Relaxed point defects in RhPd7 (R-3m)

Each is one defect in a periodic cell, named by the atoms that it adds and removes. Nearby atoms may have rearranged, and its site needn't be the most stable one. Unless it was free, the lattice is the bulk crystal's, which may come from another functional.

One Rh vacancy (Pd84Rh11, net moment 48.1 μB), relaxed in r2SCAN:
95
Lattice="-8.2698 -4.7746 0 0 9.5491 0 4.1349 18.3025 -18.0795" pbc="T T T"
Pd -2.775 12.743 -15.939
Pd -4.135 15.097 -15.939
Pd -1.389 15.113 -15.876
Pd 1.378 15.124 -15.864
Pd -2.761 17.505 -15.864
Pd 0.004 17.503 -15.863
Pd 2.777 17.517 -15.939
Pd -4.133 19.906 -15.876
Pd -1.376 19.898 -15.863
Pd 1.39 19.887 -15.875
Pd -0.003 22.278 -15.864
Pd 2.762 22.28 -15.863
Pd -4.136 11.943 -13.613
Pd -1.385 11.941 -13.591
Pd -2.763 14.322 -13.614
Pd -0.003 14.325 -13.585
Pd 2.756 14.327 -13.585
Pd -4.136 16.706 -13.592
Pd -1.381 16.711 -13.585
Pd 1.383 16.715 -13.591
Pd -2.758 19.102 -13.585
Pd 0.001 19.099 -13.583
Pd 2.76 19.097 -13.613
Pd 1.378 21.485 -13.584
Pd -4.136 8.748 -11.314
Pd -5.511 11.142 -11.314
Pd -2.76 11.141 -11.314
Pd -0.006 11.143 -11.31
Pd -4.136 13.528 -11.328
Pd -1.382 13.531 -11.314
Pd 1.376 13.529 -11.307
Pd -5.517 15.912 -11.313
Pd -2.758 15.913 -11.314
Pd 0.003 15.919 -11.314
Pd -1.38 18.303 -11.303
Pd 1.379 18.305 -11.311
Pd -5.514 7.955 -9.04
Pd -2.759 7.955 -9.035
Pd 0.001 7.96 -9.034
Pd -4.134 10.342 -9.044
Pd -1.379 10.345 -9.033
Pd 1.375 10.345 -9.037
Pd -5.51 12.732 -9.042
Pd -2.756 12.732 -9.046
Pd -0.001 12.735 -9.035
Pd -4.136 15.118 -9.046
Pd -1.376 15.122 -9.044
Pd 1.379 15.122 -9.04
Pd -5.514 4.772 -6.769
Pd -2.755 4.774 -6.776
Pd -4.138 7.158 -6.766
Pd -1.377 7.164 -6.766
Pd 1.382 7.165 -6.766
Pd -5.511 9.548 -6.773
Pd -2.753 9.546 -6.766
Pd 0.001 9.549 -6.752
Pd -4.128 11.934 -6.77
Pd -1.375 11.936 -6.766
Pd 1.376 11.935 -6.766
Pd 0.002 14.329 -6.766
Pd -5.513 1.592 -4.495
Pd -6.895 3.981 -4.467
Pd -4.136 3.978 -4.496
Pd -1.377 3.976 -4.495
Pd -5.518 6.362 -4.488
Pd -2.754 6.366 -4.495
Pd 0.001 6.371 -4.487
Pd -6.891 8.75 -4.495
Pd -4.132 8.752 -4.494
Pd -1.372 8.755 -4.466
Pd -2.75 11.136 -4.488
Pd 0.001 11.134 -4.466
Pd -6.897 0.797 -2.216
Pd -4.132 0.799 -2.216
Pd -5.525 3.19 -2.204
Pd -2.759 3.179 -2.216
Pd -0.001 3.171 -2.203
Pd -4.139 5.574 -2.216
Pd -1.374 5.572 -2.216
Pd -5.513 7.953 -2.216
Pd -2.746 7.964 -2.203
Pd -6.912 5.56 -2.14
Pd 0 7.98 -2.14
Pd -1.36 10.334 -2.141
Rh -6.881 -2.37 -0.001
Rh -4.135 -2.387 0
Rh -5.513 0 -0.001
Rh -2.776 0 0
Rh -6.88 2.37 -0.001
Rh -4.135 2.387 0
Rh -1.389 2.405 0.001
Rh -5.493 4.775 0
Rh -2.757 4.774 0.001
Rh 0 4.775 0
Rh -1.389 7.145 0.001

One Pd vacancy (Pd83Rh12, net moment 49.4 μB), relaxed in r2SCAN:
95
Lattice="-8.2698 -4.7746 0 0 9.5491 0 4.1349 18.3025 -18.0795" pbc="T T T"
Rh 0.001 20.691 -18.076
Rh -1.378 23.077 -18.076
Pd -2.755 12.731 -15.862
Pd -4.132 15.119 -15.864
Pd -1.377 15.12 -15.862
Pd 1.378 15.12 -15.863
Pd -2.756 17.507 -15.866
Pd 0.001 17.509 -15.863
Pd 2.758 17.507 -15.865
Pd -4.135 19.893 -15.863
Pd -1.377 19.896 -15.863
Pd 1.381 19.896 -15.863
Pd 0.001 22.282 -15.855
Pd 2.757 22.281 -15.863
Pd -4.135 11.937 -13.576
Pd -1.377 11.939 -13.56
Pd -2.754 14.325 -13.575
Pd 0 14.324 -13.561
Pd 2.754 14.324 -13.575
Pd -4.134 16.712 -13.576
Pd -1.377 16.714 -13.577
Pd 1.378 16.714 -13.576
Pd -2.757 19.1 -13.576
Pd 0 19.103 -13.575
Pd 2.758 19.1 -13.576
Pd 1.377 21.488 -13.56
Pd -4.148 8.747 -11.297
Pd -5.526 11.135 -11.297
Pd -2.761 11.14 -11.298
Pd 0 11.17 -11.26
Pd -4.123 13.521 -11.297
Pd -1.354 13.515 -11.26
Pd 1.353 13.515 -11.26
Pd -5.51 15.915 -11.298
Pd -2.744 15.91 -11.296
Pd -0.001 15.92 -11.298
Pd -1.379 18.318 -11.296
Pd 1.379 18.318 -11.297
Pd -4.135 5.57 -9.04
Pd -5.565 7.958 -9.04
Pd -2.757 7.957 -9.039
Pd 0 7.958 -9.04
Pd -4.135 10.345 -9.04
Pd -1.353 10.389 -9.04
Pd 1.353 10.389 -9.04
Pd -5.513 12.732 -9.04
Pd -2.705 12.732 -9.04
Pd -1.353 15.076 -9.04
Pd 1.353 15.075 -9.04
Pd -5.525 4.78 -6.783
Pd -2.76 4.775 -6.782
Pd -1.379 7.147 -6.783
Pd 1.379 7.147 -6.783
Pd -4.147 7.168 -6.783
Pd 0.001 9.545 -6.781
Pd -5.509 9.55 -6.782
Pd -2.743 9.555 -6.783
Pd -4.122 11.943 -6.783
Pd -1.353 11.95 -6.819
Pd 1.354 11.95 -6.82
Pd 0 14.294 -6.82
Pd -5.512 1.59 -4.503
Pd -6.893 3.975 -4.503
Pd -4.136 3.978 -4.503
Pd -1.377 3.976 -4.519
Pd -5.516 6.365 -4.505
Pd -2.758 6.364 -4.503
Pd 0 6.361 -4.505
Pd -6.893 8.751 -4.52
Pd -4.134 8.753 -4.503
Pd -1.378 8.75 -4.503
Pd -2.754 11.14 -4.504
Pd 0 11.14 -4.519
Pd -6.893 0.794 -2.217
Pd -4.135 0.797 -2.216
Pd -5.514 3.183 -2.214
Pd -2.757 3.183 -2.216
Pd -0.001 3.182 -2.225
Pd -6.893 5.57 -2.217
Pd -4.137 5.571 -2.215
Pd -1.381 5.568 -2.217
Pd -5.515 7.958 -2.217
Pd -2.758 7.958 -2.215
Pd -0.001 7.955 -2.216
Pd -1.378 10.345 -2.217
Rh -6.891 -2.387 -0.003
Rh -4.136 -2.384 0.002
Rh -5.511 0.002 -0.002
Rh -2.756 0.002 0
Rh -6.894 2.385 0.002
Rh -1.375 2.387 -0.002
Rh -2.76 4.775 0.002
Rh -0.001 4.773 -0.003
Rh -1.379 7.16 0
Rh 0.001 9.546 -0.002
